Relaxed structures from a DFT study of these cases:
- a single Ru adatom on α-cristobalite SiO2(101) with 4.9 F per nm²
- a 2-atom Ru cluster on α-cristobalite SiO2(101) with 4.9 F per nm²
- a 3-atom Ru cluster on α-cristobalite SiO2(101) with 4.9 F per nm²
- a 4-atom Ru cluster on α-cristobalite SiO2(101) with 4.9 F per nm²
- a 5-atom Ru cluster on α-cristobalite SiO2(101) with 4.9 F per nm²
- a 6-atom Ru cluster on α-cristobalite SiO2(101) with 4.9 F per nm²

They can include metastable forms and reference structures, such as a clean host or a free molecule. Learned potentials proposed many of the starting structures, and made any amorphous part.

A slab (F8H8O56Ru5Si32, net moment 2 μB), relaxed in r2SCAN+rVV10 with the first 40 atoms held:
109
Lattice="12.8567 0 0 -2.0524 12.6918 0 0 0 26.7" pbc="T T F"
H 7.08 2.814 2
H 3.353 5.987 2
H -0.375 9.16 2
H 8.755 12.333 2
H 1.73 0.184 2.474
H 10.859 3.357 2.474
H 7.132 6.53 2.474
H 3.405 9.703 2.474
O 5.86 1.102 3.332
O 2.133 4.275 3.332
O 11.262 7.448 3.332
O 7.535 10.621 3.332
Si 6.589 2.542 3.355
Si 2.862 5.715 3.355
Si -0.866 8.888 3.355
Si 8.264 12.061 3.355
Si 2.254 0.294 3.843
O 9.267 0.518 3.774
Si 11.383 3.467 3.843
O 5.539 3.691 3.774
Si 7.656 6.64 3.843
O 1.812 6.864 3.774
Si 3.929 9.813 3.843
O 10.941 10.037 3.774
O 0 2.816 3.898
O 9.129 5.989 3.898
O 5.402 9.162 3.898
O 1.675 12.335 3.898
Si 5.232 0.017 4.345
O 2.383 1.84 4.29
Si 1.505 3.19 4.345
O 11.512 5.013 4.29
Si 10.634 6.363 4.345
O 7.785 8.186 4.29
Si 6.907 9.536 4.345
O 4.058 11.359 4.29
O 7.806 2.578 4.414
O 4.078 5.75 4.414
O 0.351 8.923 4.414
O 9.48 12.096 4.414
Si 9.103 1.718 4.849
Si 5.376 4.896 4.843
Si 1.642 8.064 4.837
Si 10.778 11.236 4.848
O 10.408 2.675 4.867
O 6.687 5.838 4.864
O 2.946 9.019 4.865
O -0.776 12.195 4.865
O 5.282 0.66 5.83
O 1.554 3.82 5.834
O 10.671 6.982 5.839
O 6.97 10.168 5.826
O 8.915 1.131 6.342
O 5.18 4.301 6.333
O 1.374 7.472 6.316
O 10.601 10.643 6.34
Si 4.768 0.389 7.332
Si 1.069 3.56 7.346
Si 6.462 9.832 7.324
O 1.924 11.677 7.322
O 0.314 2.137 7.389
Si 10.227 6.74 7.37
O 5.825 8.371 7.356
O 9.561 5.273 7.473
O 3.665 6.998 7.477
Si 2.216 7.636 7.686
O 5.375 10.968 7.724
O 11.04 0.626 7.85
Si 9.549 1.246 7.827
O 3.773 1.571 7.788
O 7.341 3.832 7.771
Si 5.864 4.487 7.78
O 0.047 4.732 7.784
O 9.171 7.865 7.819
Si -1.616 10.798 7.819
O -0.144 10.133 7.869
O 2.302 9.2 8.102
O -1.465 12.356 8.223
Si 12.537 0.987 8.321
O 9.669 2.786 8.299
Si 8.815 4.147 8.343
O 5.996 6.017 8.269
O 11.524 6.861 8.343
Si 1.37 10.499 8.264
O 6.002 0.37 8.373
O 2.313 3.631 8.371
Si 4.993 7.398 8.431
O 7.704 9.98 8.355
O 8.599 0.415 8.833
Si 3.605 2.79 8.83
Si -0.066 5.983 8.783
O 1.311 6.862 8.836
Si 8.969 9.109 8.831
Si 5.235 12.178 8.771
O 4.936 3.709 8.869
O 10.287 10.034 8.864
F 12.531 1.506 9.805
F 8.704 4.649 9.83
F 1.452 10.976 9.762
F 4.993 11.545 10.197
F 3.379 2.235 10.277
F -0.231 5.493 10.268
F 8.723 8.569 10.28
Ru 4.406 8.426 10.44
Ru 5.114 5.987 10.452
Ru 2.773 6.779 10.725
Ru 5.532 7.591 12.254
Ru 3.855 6.127 12.6
F 6.814 8.259 13.444

A slab (F8H8O56Ru5Si32), relaxed in PBEsol with the first 40 atoms held:
109
Lattice="12.8567 0 0 -2.0524 12.6918 0 0 0 26.7" pbc="T T F"
H 7.08 2.814 2
H 3.353 5.987 2
H -0.375 9.16 2
H 8.755 12.333 2
H 1.73 0.184 2.474
H 10.859 3.357 2.474
H 7.132 6.53 2.474
H 3.405 9.703 2.474
O 5.86 1.102 3.332
O 2.133 4.275 3.332
O 11.262 7.448 3.332
O 7.535 10.621 3.332
Si 6.589 2.542 3.355
Si 2.862 5.715 3.355
Si -0.866 8.888 3.355
Si 8.264 12.061 3.355
Si 2.254 0.294 3.843
O 9.267 0.518 3.774
Si 11.383 3.467 3.843
O 5.539 3.691 3.774
Si 7.656 6.64 3.843
O 1.812 6.864 3.774
Si 3.929 9.813 3.843
O 10.941 10.037 3.774
O 0 2.816 3.898
O 9.129 5.989 3.898
O 5.402 9.162 3.898
O 1.675 12.335 3.898
Si 5.232 0.017 4.345
O 2.383 1.84 4.29
Si 1.505 3.19 4.345
O 11.512 5.013 4.29
Si 10.634 6.363 4.345
O 7.785 8.186 4.29
Si 6.907 9.536 4.345
O 4.058 11.359 4.29
O 7.806 2.578 4.414
O 4.078 5.75 4.414
O 0.351 8.923 4.414
O 9.48 12.096 4.414
Si 9.106 1.718 4.856
O 10.415 2.673 4.885
Si 5.377 4.893 4.852
O 6.686 5.847 4.884
Si 1.651 8.061 4.861
O 2.957 9.023 4.88
Si 10.782 11.237 4.859
O -0.768 12.196 4.883
O 5.249 0.652 5.848
O 1.541 3.815 5.837
O 6.948 10.161 5.845
O 10.68 6.97 5.852
O 8.896 1.122 6.349
O 5.153 4.303 6.346
O 1.456 7.469 6.352
O 10.59 10.656 6.36
O 5.698 8.419 7.35
Si 6.425 9.865 7.348
Si 4.762 0.349 7.363
Si 1.031 3.6 7.357
Si 10.211 6.729 7.39
O 1.974 11.604 7.372
O 0.343 2.133 7.453
O 9.459 5.292 7.45
O 11.039 0.624 7.835
Si 9.548 1.26 7.831
O 7.333 3.785 7.754
Si 5.863 4.444 7.799
O 0.011 4.757 7.762
Si 2.082 7.599 7.844
O 9.13 7.888 7.762
Si -1.634 10.805 7.85
O 5.351 11 7.778
O 3.695 1.47 7.865
O 3.566 6.932 7.879
O -0.162 10.13 7.904
O 9.67 2.796 8.313
O 2.336 3.674 8.338
O 5.985 5.984 8.279
Si 5.065 7.31 8.338
O 2.263 9.162 8.269
O -1.471 12.358 8.29
O 6.006 0.423 8.397
Si 12.521 0.992 8.361
Si 8.794 4.15 8.365
O 11.432 6.838 8.439
O 7.644 9.937 8.412
Si 1.347 10.482 8.353
Si 3.589 2.781 8.788
Si 8.955 9.084 8.832
Si 5.233 12.223 8.83
O 8.62 0.435 8.87
O 4.951 3.624 8.866
O 1.112 6.851 8.888
O 10.248 10.05 8.895
Si -0.372 5.716 9.06
F 11.219 4.652 9.636
F 5.074 7.865 9.82
F 1.365 11.034 9.838
F 12.444 1.477 9.87
F 8.569 4.623 9.859
F 3.275 2.368 10.321
F 8.735 8.511 10.286
F 4.994 11.674 10.289
Ru 1.103 6.015 10.833
Ru 1.849 3.95 11.438
Ru -0.552 4.346 11.537
Ru 0.187 6.215 12.907
Ru 0.928 4.186 13.461

A slab (F8H8O56Ru5Si32), relaxed in rev-vdW-DF2 with the first 40 atoms held:
109
Lattice="12.8567 0 0 -2.0524 12.6918 0 0 0 26.7" pbc="T T F"
H 7.08 2.814 2
H 3.353 5.987 2
H -0.375 9.16 2
H 8.755 12.333 2
H 1.73 0.184 2.474
H 10.859 3.357 2.474
H 7.132 6.53 2.474
H 3.405 9.703 2.474
O 5.86 1.102 3.332
O 2.133 4.275 3.332
O 11.262 7.448 3.332
O 7.535 10.621 3.332
Si 6.589 2.542 3.355
Si 2.862 5.715 3.355
Si -0.866 8.888 3.355
Si 8.264 12.061 3.355
Si 2.254 0.294 3.843
O 9.267 0.518 3.774
Si 11.383 3.467 3.843
O 5.539 3.691 3.774
Si 7.656 6.64 3.843
O 1.812 6.864 3.774
Si 3.929 9.813 3.843
O 10.941 10.037 3.774
O 0 2.816 3.898
O 9.129 5.989 3.898
O 5.402 9.162 3.898
O 1.675 12.335 3.898
Si 5.232 0.017 4.345
O 2.383 1.84 4.29
Si 1.505 3.19 4.345
O 11.512 5.013 4.29
Si 10.634 6.363 4.345
O 7.785 8.186 4.29
Si 6.907 9.536 4.345
O 4.058 11.359 4.29
O 7.806 2.578 4.414
O 4.078 5.75 4.414
O 0.351 8.923 4.414
O 9.48 12.096 4.414
Si 9.104 1.715 4.863
O 10.417 2.672 4.895
Si 5.375 4.89 4.858
O 6.688 5.846 4.894
Si 1.649 8.058 4.867
O 2.96 9.022 4.89
Si 10.78 11.234 4.865
O -0.766 12.195 4.893
O 5.254 0.664 5.847
O 1.551 3.829 5.834
O 6.948 10.173 5.845
O 10.68 6.982 5.852
O 5.139 4.286 6.348
O 8.884 1.104 6.353
O 1.441 7.452 6.355
O 10.58 10.641 6.365
Si 1.018 3.6 7.347
O 5.69 8.409 7.327
Si 6.407 9.865 7.343
O 1.967 11.592 7.342
Si 4.745 0.348 7.354
O 0.324 2.128 7.416
O 9.45 5.28 7.429
Si 10.191 6.73 7.385
O -0.006 4.76 7.747
O 11.033 0.594 7.836
Si 9.541 1.239 7.836
O 3.664 1.465 7.849
O 7.325 3.753 7.751
Si 5.855 4.422 7.803
Si 2.078 7.58 7.846
O 9.098 7.884 7.758
O 5.321 10.995 7.771
O 3.563 6.903 7.873
O -0.163 10.106 7.906
Si -1.636 10.789 7.856
Si 12.521 0.985 8.344
O 9.676 2.781 8.308
O 5.992 5.969 8.273
Si 5.066 7.295 8.323
O 2.274 9.148 8.261
Si 1.353 10.47 8.338
O -1.463 12.349 8.286
O 5.979 0.422 8.407
O 2.306 3.664 8.354
Si 8.791 4.135 8.352
O 11.405 6.842 8.448
O 7.619 9.938 8.421
Si 3.563 2.767 8.796
Si 8.932 9.079 8.838
Si 5.207 12.214 8.835
O 8.603 0.42 8.877
O 4.931 3.611 8.872
O 1.103 6.842 8.898
O 10.235 10.039 8.901
Si -0.386 5.718 9.052
F 11.221 4.637 9.639
F 8.566 4.625 9.846
F 5.073 7.867 9.805
F 1.381 11.043 9.821
F 12.452 1.499 9.85
F 3.259 2.329 10.327
F 8.711 8.492 10.292
F 4.965 11.649 10.293
Ru 1.08 5.981 10.86
Ru 1.843 3.926 11.556
Ru -0.585 4.296 11.598
Ru 0.112 6.239 12.926
Ru 0.872 4.222 13.565

A slab (F8H8O56Ru6Si32, net moment 2 μB), relaxed in r2SCAN+rVV10 with the first 40 atoms held:
110
Lattice="12.8567 0 0 -2.0524 12.6918 0 0 0 26.7" pbc="T T F"
H 7.08 2.814 2
H 3.353 5.987 2
H -0.375 9.16 2
H 8.755 12.333 2
H 1.73 0.184 2.474
H 10.859 3.357 2.474
H 7.132 6.53 2.474
H 3.405 9.703 2.474
O 5.86 1.102 3.332
O 2.133 4.275 3.332
O 11.262 7.448 3.332
O 7.535 10.621 3.332
Si 6.589 2.542 3.355
Si 2.862 5.715 3.355
Si -0.866 8.888 3.355
Si 8.264 12.061 3.355
Si 2.254 0.294 3.843
O 9.267 0.518 3.774
Si 11.383 3.467 3.843
O 5.539 3.691 3.774
Si 7.656 6.64 3.843
O 1.812 6.864 3.774
Si 3.929 9.813 3.843
O 10.941 10.037 3.774
O 0 2.816 3.898
O 9.129 5.989 3.898
O 5.402 9.162 3.898
O 1.675 12.335 3.898
Si 5.232 0.017 4.345
O 2.383 1.84 4.29
Si 1.505 3.19 4.345
O 11.512 5.013 4.29
Si 10.634 6.363 4.345
O 7.785 8.186 4.29
Si 6.907 9.536 4.345
O 4.058 11.359 4.29
O 7.806 2.578 4.414
O 4.078 5.75 4.414
O 0.351 8.923 4.414
O 9.48 12.096 4.414
Si 9.103 1.72 4.845
Si 5.375 4.888 4.842
Si 1.649 8.066 4.838
Si 10.781 11.239 4.849
O 10.405 2.677 4.866
O 6.675 5.854 4.867
O 2.956 9.016 4.868
O -0.775 12.196 4.865
O 5.257 0.676 5.824
O 1.498 3.858 5.808
O 10.707 7.008 5.83
O 6.917 10.097 5.862
O 8.915 1.116 6.328
O 5.182 4.261 6.308
O 1.442 7.474 6.326
O 10.616 10.646 6.342
Si 1.146 3.544 7.348
O 9.557 5.232 7.32
Si 10.226 6.694 7.335
Si 4.823 0.399 7.361
O 0.439 2.095 7.418
Si 6.501 9.858 7.4
O 2.139 11.596 7.361
O 5.814 8.406 7.589
O 11.123 0.62 7.7
O 7.407 3.766 7.672
O 3.612 6.937 7.731
Si 9.638 1.239 7.771
Si 5.89 4.316 7.755
Si 2.145 7.615 7.77
O 9.154 7.8 7.806
O -0.058 10.166 7.786
Si -1.554 10.777 7.805
O 5.443 10.981 7.844
O 3.754 1.438 7.913
O 0.055 4.635 7.865
O 9.771 2.783 8.231
O 2.48 3.692 8.212
Si 8.868 4.109 8.24
O 5.981 5.871 8.234
O 2.314 9.147 8.23
O 6.135 0.462 8.31
Si 12.582 0.969 8.31
Si 5.086 7.189 8.317
O 7.803 9.97 8.345
Si 1.437 10.499 8.289
O -1.462 12.308 8.291
O 11.465 6.75 8.379
O 8.735 0.427 8.831
O 5.06 3.416 8.776
Si -0.09 5.915 8.808
O 1.212 6.846 8.839
Si 9.047 9.061 8.81
O 10.403 9.919 8.834
Si 5.317 12.267 8.811
Si 3.45 2.635 9.024
F 2.151 1.671 9.702
F 8.779 4.66 9.713
F 12.355 1.479 9.784
F 1.402 11.008 9.777
F 4.876 7.491 9.882
F -0.305 5.434 10.323
F 8.78 8.538 10.265
F 5.048 11.776 10.278
Ru 4.52 3.504 10.904
Ru 3.705 5.645 11.07
Ru 2.332 2.637 11.695
Ru 1.506 4.73 11.733
Ru 3.913 3.179 13.219
Ru 3.145 5.332 13.246

A slab (F8H8O56Ru6Si32, net moment 6 μB), relaxed in r2SCAN+rVV10 with the first 40 atoms held:
110
Lattice="12.8567 0 0 -2.0524 12.6918 0 0 0 26.7" pbc="T T F"
H 7.08 2.814 2
H 3.353 5.987 2
H -0.375 9.16 2
H 8.755 12.333 2
H 1.73 0.184 2.474
H 10.859 3.357 2.474
H 7.132 6.53 2.474
H 3.405 9.703 2.474
O 5.86 1.102 3.332
O 2.133 4.275 3.332
O 11.262 7.448 3.332
O 7.535 10.621 3.332
Si 6.589 2.542 3.355
Si 2.862 5.715 3.355
Si -0.866 8.888 3.355
Si 8.264 12.061 3.355
Si 2.254 0.294 3.843
O 9.267 0.518 3.774
Si 11.383 3.467 3.843
O 5.539 3.691 3.774
Si 7.656 6.64 3.843
O 1.812 6.864 3.774
Si 3.929 9.813 3.843
O 10.941 10.037 3.774
O 0 2.816 3.898
O 9.129 5.989 3.898
O 5.402 9.162 3.898
O 1.675 12.335 3.898
Si 5.232 0.017 4.345
O 2.383 1.84 4.29
Si 1.505 3.19 4.345
O 11.512 5.013 4.29
Si 10.634 6.363 4.345
O 7.785 8.186 4.29
Si 6.907 9.536 4.345
O 4.058 11.359 4.29
O 7.806 2.578 4.414
O 4.078 5.75 4.414
O 0.351 8.923 4.414
O 9.48 12.096 4.414
Si 9.103 1.717 4.845
Si 5.377 4.892 4.846
Si 1.65 8.065 4.846
Si 10.776 11.239 4.841
O 10.406 2.676 4.864
O 6.681 5.847 4.866
O 2.954 9.018 4.867
O -0.775 12.19 4.867
O 5.269 0.622 5.844
O 1.541 3.817 5.835
O 10.655 7 5.836
O 6.95 10.185 5.816
O 8.908 1.121 6.324
O 5.182 4.308 6.338
O 1.456 7.467 6.333
O 10.551 10.647 6.327
O 0.309 2.064 7.325
Si 1.02 3.512 7.33
O 9.431 5.24 7.318
Si 10.152 6.679 7.333
O 5.714 8.45 7.314
Si 6.396 9.921 7.304
Si 4.787 0.366 7.368
O 1.975 11.627 7.412
O 3.721 1.526 7.749
O 5.361 11.05 7.726
O 11.018 0.601 7.837
Si 9.532 1.244 7.807
Si 5.815 4.452 7.819
O -0.052 4.637 7.765
Si 2.079 7.606 7.819
O 9.085 7.794 7.825
O -0.159 10.124 7.763
Si -1.626 10.777 7.786
O 7.286 3.795 7.866
O 3.568 6.982 7.863
O 9.688 2.8 8.238
O 5.961 6.006 8.246
Si 12.514 0.96 8.299
Si 8.797 4.13 8.3
Si 5.075 7.345 8.286
O 2.182 9.142 8.285
O 7.668 9.944 8.314
Si 1.313 10.493 8.329
O -1.505 12.314 8.259
O 6.002 0.443 8.413
O 2.242 3.578 8.379
O 11.385 6.737 8.37
Si 8.947 9.095 8.749
O 8.556 0.463 8.807
Si 3.549 2.732 8.8
O 4.842 3.689 8.848
Si -0.186 5.865 8.8
O 1.135 6.777 8.829
O 10.288 9.961 8.821
Si 5.018 12.031 9.014
F 3.795 10.966 9.661
F 12.519 1.527 9.768
F 8.823 4.708 9.765
F 5.106 7.918 9.761
F 1.124 10.992 9.81
F 3.331 2.166 10.248
F -0.417 5.317 10.251
F 8.638 8.641 10.262
Ru 6.551 12.315 10.702
Ru 7.243 10.139 11.499
Ru 4.864 10.691 11.586
Ru 5.515 12.647 12.837
Ru 7.805 11.883 12.993
Ru 5.928 10.313 13.636

A slab (F8H8O56Ru6Si32, net moment 4 μB), relaxed in r2SCAN+rVV10 with the first 40 atoms held:
110
Lattice="12.8567 0 0 -2.0524 12.6918 0 0 0 26.7" pbc="T T F"
H 7.08 2.814 2
H 3.353 5.987 2
H -0.375 9.16 2
H 8.755 12.333 2
H 1.73 0.184 2.474
H 10.859 3.357 2.474
H 7.132 6.53 2.474
H 3.405 9.703 2.474
O 5.86 1.102 3.332
O 2.133 4.275 3.332
O 11.262 7.448 3.332
O 7.535 10.621 3.332
Si 6.589 2.542 3.355
Si 2.862 5.715 3.355
Si -0.866 8.888 3.355
Si 8.264 12.061 3.355
Si 2.254 0.294 3.843
O 9.267 0.518 3.774
Si 11.383 3.467 3.843
O 5.539 3.691 3.774
Si 7.656 6.64 3.843
O 1.812 6.864 3.774
Si 3.929 9.813 3.843
O 10.941 10.037 3.774
O 0 2.816 3.898
O 9.129 5.989 3.898
O 5.402 9.162 3.898
O 1.675 12.335 3.898
Si 5.232 0.017 4.345
O 2.383 1.84 4.29
Si 1.505 3.19 4.345
O 11.512 5.013 4.29
Si 10.634 6.363 4.345
O 7.785 8.186 4.29
Si 6.907 9.536 4.345
O 4.058 11.359 4.29
O 7.806 2.578 4.414
O 4.078 5.75 4.414
O 0.351 8.923 4.414
O 9.48 12.096 4.414
Si 9.103 1.719 4.845
Si 5.374 4.893 4.842
Si 1.648 8.063 4.845
Si 10.779 11.238 4.846
O 10.409 2.67 4.868
O 6.68 5.845 4.867
O 2.952 9.022 4.864
O -0.773 12.193 4.867
O 5.235 0.641 5.844
O 1.569 3.845 5.812
O 10.676 6.959 5.848
O 6.947 10.166 5.834
O 8.894 1.121 6.329
O 5.154 4.298 6.325
O 1.443 7.464 6.32
O 10.582 10.662 6.342
Si 4.747 0.327 7.349
O 0.331 2.08 7.263
Si 1 3.56 7.287
O 5.705 8.405 7.304
Si 6.419 9.851 7.325
O 9.434 5.278 7.421
Si 10.201 6.704 7.376
O 1.989 11.569 7.357
O -0.063 4.665 7.7
O 11.019 0.634 7.825
Si 9.526 1.256 7.81
O 7.296 3.778 7.773
Si 5.828 4.432 7.788
O 3.564 6.939 7.818
Si 2.065 7.554 7.805
O 9.139 7.868 7.756
Si -1.648 10.8 7.827
O 5.347 10.976 7.763
O 3.683 1.44 7.855
O -0.177 10.146 7.875
Si 12.522 1.002 8.243
O 9.632 2.787 8.286
O 2.252 3.584 8.324
Si 8.77 4.144 8.338
O 5.952 5.971 8.252
Si 5.056 7.305 8.285
O 2.194 9.105 8.269
Si 1.335 10.456 8.323
O -1.506 12.354 8.265
O 5.994 0.394 8.37
O 11.421 6.776 8.421
O 7.637 9.907 8.38
O 8.601 0.415 8.826
Si 3.539 2.749 8.774
O 4.875 3.625 8.819
O 1.115 6.709 8.778
Si 8.949 9.07 8.805
Si 5.22 12.204 8.799
O 10.233 10.039 8.854
Si -0.385 5.642 9.004
F 11.248 4.599 9.629
F 12.523 1.633 9.706
F 5.056 7.885 9.748
F 8.581 4.638 9.82
F 1.354 11.021 9.794
F 4.988 11.657 10.25
F 3.269 2.305 10.294
F 8.733 8.505 10.253
Ru 1.301 5.697 10.618
Ru -0.22 3.795 11.296
Ru 2.037 3.753 11.8
Ru 0.844 6.662 12.602
Ru -0.663 4.848 13.192
Ru 1.631 4.812 13.74

A slab (F8H8O56Ru6Si32), relaxed in r2SCAN+rVV10 with the first 40 atoms held:
110
Lattice="12.8567 0 0 -2.0524 12.6918 0 0 0 26.7" pbc="T T F"
H 7.08 2.814 2
H 3.353 5.987 2
H -0.375 9.16 2
H 8.755 12.333 2
H 1.73 0.184 2.474
H 10.859 3.357 2.474
H 7.132 6.53 2.474
H 3.405 9.703 2.474
O 5.86 1.102 3.332
O 2.133 4.275 3.332
O 11.262 7.448 3.332
O 7.535 10.621 3.332
Si 6.589 2.542 3.355
Si 2.862 5.715 3.355
Si -0.866 8.888 3.355
Si 8.264 12.061 3.355
Si 2.254 0.294 3.843
O 9.267 0.518 3.774
Si 11.383 3.467 3.843
O 5.539 3.691 3.774
Si 7.656 6.64 3.843
O 1.812 6.864 3.774
Si 3.929 9.813 3.843
O 10.941 10.037 3.774
O 0 2.816 3.898
O 9.129 5.989 3.898
O 5.402 9.162 3.898
O 1.675 12.335 3.898
Si 5.232 0.017 4.345
O 2.383 1.84 4.29
Si 1.505 3.19 4.345
O 11.512 5.013 4.29
Si 10.634 6.363 4.345
O 7.785 8.186 4.29
Si 6.907 9.536 4.345
O 4.058 11.359 4.29
O 7.806 2.578 4.414
O 4.078 5.75 4.414
O 0.351 8.923 4.414
O 9.48 12.096 4.414
Si 9.103 1.72 4.844
Si 5.375 4.887 4.842
Si 1.649 8.066 4.838
Si 10.781 11.239 4.849
O 10.405 2.677 4.866
O 6.675 5.853 4.867
O 2.957 9.016 4.868
O -0.775 12.195 4.865
O 5.257 0.677 5.824
O 1.497 3.86 5.807
O 10.707 7.009 5.83
O 6.917 10.097 5.862
O 8.916 1.115 6.328
O 5.181 4.26 6.308
O 1.443 7.474 6.326
O 10.616 10.646 6.343
Si 1.146 3.543 7.347
O 9.561 5.228 7.317
Si 10.226 6.691 7.335
Si 4.826 0.398 7.362
O 0.44 2.092 7.414
Si 6.502 9.854 7.4
O 2.141 11.594 7.359
O 5.819 8.4 7.587
O 11.125 0.619 7.698
O 7.41 3.765 7.665
O 3.614 6.938 7.73
Si 9.639 1.236 7.771
Si 5.89 4.31 7.755
Si 2.146 7.614 7.771
O 9.153 7.796 7.808
O -0.058 10.166 7.785
Si -1.554 10.775 7.805
O 5.443 10.975 7.847
O 3.759 1.437 7.916
O 0.053 4.632 7.865
O 9.771 2.78 8.232
O 2.479 3.695 8.211
Si 8.868 4.107 8.237
O 5.978 5.864 8.237
O 2.314 9.147 8.232
O 6.139 0.459 8.309
Si 12.583 0.969 8.309
Si 5.088 7.185 8.317
O 7.805 9.967 8.345
Si 1.438 10.5 8.288
O -1.462 12.306 8.293
O 11.466 6.749 8.378
O 8.738 0.421 8.83
O 5.066 3.402 8.773
Si -0.09 5.914 8.807
O 1.213 6.844 8.839
Si 9.048 9.058 8.811
O 10.405 9.914 8.833
Si 5.319 12.263 8.812
Si 3.447 2.636 9.027
F 2.149 1.669 9.702
F 8.778 4.661 9.709
F 12.355 1.483 9.781
F 1.402 11.009 9.777
F 4.881 7.493 9.882
F -0.304 5.431 10.323
F 8.781 8.536 10.266
F 5.05 11.775 10.28
Ru 4.522 3.513 10.904
Ru 3.714 5.657 11.06
Ru 2.347 2.648 11.697
Ru 1.511 4.736 11.727
Ru 3.923 3.209 13.227
Ru 3.147 5.356 13.242

A slab (F8H8O56Ru6Si32, net moment 2 μB), relaxed in r2SCAN+rVV10 with the first 40 atoms held:
110
Lattice="12.8567 0 0 -2.0524 12.6918 0 0 0 26.7" pbc="T T F"
H 7.08 2.814 2
H 3.353 5.987 2
H -0.375 9.16 2
H 8.755 12.333 2
H 1.73 0.184 2.474
H 10.859 3.357 2.474
H 7.132 6.53 2.474
H 3.405 9.703 2.474
O 5.86 1.102 3.332
O 2.133 4.275 3.332
O 11.262 7.448 3.332
O 7.535 10.621 3.332
Si 6.589 2.542 3.355
Si 2.862 5.715 3.355
Si -0.866 8.888 3.355
Si 8.264 12.061 3.355
Si 2.254 0.294 3.843
O 9.267 0.518 3.774
Si 11.383 3.467 3.843
O 5.539 3.691 3.774
Si 7.656 6.64 3.843
O 1.812 6.864 3.774
Si 3.929 9.813 3.843
O 10.941 10.037 3.774
O 0 2.816 3.898
O 9.129 5.989 3.898
O 5.402 9.162 3.898
O 1.675 12.335 3.898
Si 5.232 0.017 4.345
O 2.383 1.84 4.29
Si 1.505 3.19 4.345
O 11.512 5.013 4.29
Si 10.634 6.363 4.345
O 7.785 8.186 4.29
Si 6.907 9.536 4.345
O 4.058 11.359 4.29
O 7.806 2.578 4.414
O 4.078 5.75 4.414
O 0.351 8.923 4.414
O 9.48 12.096 4.414
Si 9.099 1.72 4.844
Si 5.379 4.892 4.841
Si 1.65 8.064 4.84
Si 10.779 11.237 4.842
O 10.41 2.667 4.867
O 6.679 5.852 4.859
O 2.95 9.024 4.867
O -0.777 12.195 4.87
O 5.212 0.651 5.832
O 1.553 3.782 5.849
O 10.679 6.993 5.835
O 6.954 10.186 5.824
O 8.863 1.134 6.327
O 5.197 4.285 6.311
O 1.456 7.455 6.322
O 10.598 10.624 6.327
O 9.446 5.254 7.334
Si 10.15 6.702 7.331
O 5.63 8.497 7.284
Si 6.393 9.917 7.313
Si 4.696 0.458 7.352
Si 1.081 3.563 7.378
O 1.873 11.712 7.412
O 0.292 2.142 7.455
O 0.009 4.728 7.734
O 5.366 11.076 7.736
O 10.987 0.607 7.763
Si 9.505 1.268 7.801
O 3.701 1.625 7.814
O 7.3 3.798 7.835
Si 5.829 4.474 7.787
Si 2.107 7.62 7.791
O 9.09 7.843 7.753
Si -1.665 10.769 7.82
O 3.569 6.955 7.863
O -0.185 10.129 7.929
O 6.027 6.051 8.123
O 9.686 2.808 8.247
O 2.256 9.193 8.152
O -1.536 12.329 8.232
O 5.963 0.43 8.342
Si 12.466 0.955 8.259
Si 8.791 4.147 8.307
Si 5.086 7.339 8.257
Si 1.336 10.495 8.283
O 2.278 3.649 8.441
O 11.375 6.769 8.386
O 7.615 9.914 8.37
O 8.584 0.474 8.849
O 4.84 3.813 8.831
Si -0.166 5.932 8.786
O 1.123 6.896 8.841
Si 8.907 9.058 8.796
O 10.215 10.001 8.836
Si 5.189 12.278 8.81
Si 3.603 2.743 9.057
F 5.124 7.871 9.739
F 12.311 1.389 9.808
F 8.818 4.715 9.772
F 1.413 10.904 9.839
F -0.341 5.337 10.233
F 8.695 8.494 10.242
F 4.939 11.632 10.217
F 6.411 1.714 10.78
Ru 4.534 1.826 11.116
Ru 2.49 3.272 11.066
Ru 3.198 0.015 11.267
Ru 1.2 1.396 11.265
Ru 3.568 2.735 13.011
Ru 2.239 0.873 13.214
